Relaxed surfaces of CoSi2 (Fm-3m)

Miller indices refer to the conventional cell with roughly a = 5.3 Å. A slab's termination, or an adsorbate's site, needn't be the most stable one. Unless it was free, the lattice is the bulk crystal's, which may come from another functional.

A (111) slab (5 Co and 10 Si atoms), relaxed in PBEsol:
15
Lattice="3.7563 0 0 -1.8782 3.2531 0 0 0 27.8216" pbc="T T F"
Si 1.878 1.084 7.111
Co 0 0 7.772
Si 0 2.169 8.555
Si 0 0 10.061
Co 0 2.169 10.855
Si 1.878 1.084 11.607
Si 0 2.169 13.155
Co 1.878 1.084 13.911
Si 0 0 14.666
Si 1.878 1.084 16.215
Co 0 0 16.967
Si 0 2.169 17.76
Si 0 0 19.266
Co 0 2.169 20.049
Si 1.878 1.084 20.711

A (331) slab (10 Co and 20 Si atoms), relaxed in PBEsol:
30
Lattice="3.7563 0 0 1.8782 8.1867 0 0 0 25.5977" pbc="T T F"
Si 1.877 1.259 7.154
Co 1.877 8.128 7.318
Si 3.755 6.869 7.692
Si 3.755 4.275 8.276
Co 1.877 3.033 8.527
Si 3.755 1.701 8.804
Si 1.877 7.311 9.442
Co 3.756 6.027 9.798
Si 1.878 4.733 10.071
Si 1.878 2.16 10.649
Co 3.756 0.863 10.948
Si 3.756 7.775 11.274
Si 3.756 5.152 11.912
Co 1.878 3.86 12.203
Si 3.756 2.572 12.492
Si 3.757 0.013 13.106
Co 3.756 6.912 13.395
Si 1.878 5.62 13.686
Si 1.878 2.997 14.324
Co 3.756 1.723 14.649
Si 1.878 0.425 14.948
Si 3.756 6.039 15.527
Co 1.879 4.745 15.8
Si 3.757 3.461 16.156
Si 3.757 0.884 16.794
Co 3.757 7.739 17.071
Si 1.879 6.497 17.322
Si 1.879 3.903 17.906
Co 3.757 2.644 18.28
Si 1.88 1.326 18.443

A (110) slab (16 Co and 32 Si atoms), relaxed in PBEsol:
48
Lattice="3.7563 0 0 0 10.6244 0 0 0 29.0452" pbc="T T F"
Co 0 5.312 7.03
Si 1.878 4.012 7.147
Si 1.878 6.613 7.147
Si 0 1.355 8.921
Co 1.878 2.609 8.887
Si 0 3.973 8.879
Si 0 6.652 8.879
Co 1.878 8.016 8.887
Si 0 9.269 8.921
Si 1.878 3.972 10.744
Si 1.878 6.653 10.744
Co 0 0 10.783
Si 1.878 1.323 10.78
Co 0 5.312 10.75
Si 1.878 9.302 10.78
Co 1.878 2.662 12.644
Si 0 3.991 12.633
Si 0 6.633 12.633
Co 1.878 7.963 12.644
Si 0 1.338 12.655
Si 0 9.287 12.655
Co 0 0 14.518
Si 1.878 1.328 14.527
Si 1.878 3.984 14.518
Co 0 5.312 14.527
Si 1.878 6.64 14.518
Si 1.878 9.297 14.527
Si 0 1.321 16.412
Co 1.878 2.65 16.401
Si 0 3.974 16.391
Si 0 6.65 16.391
Co 1.878 7.974 16.401
Si 0 9.303 16.412
Co 0 0 18.295
Si 1.878 1.341 18.302
Si 1.878 3.99 18.265
Co 0 5.312 18.262
Si 1.878 6.635 18.265
Si 1.878 9.284 18.302
Si 0 3.957 20.124
Si 0 6.667 20.124
Si 0 1.34 20.167
Co 1.878 2.703 20.158
Co 1.878 7.921 20.158
Si 0 9.285 20.167
Si 1.878 1.301 21.898
Si 1.878 9.324 21.898
Co 0 0 22.015
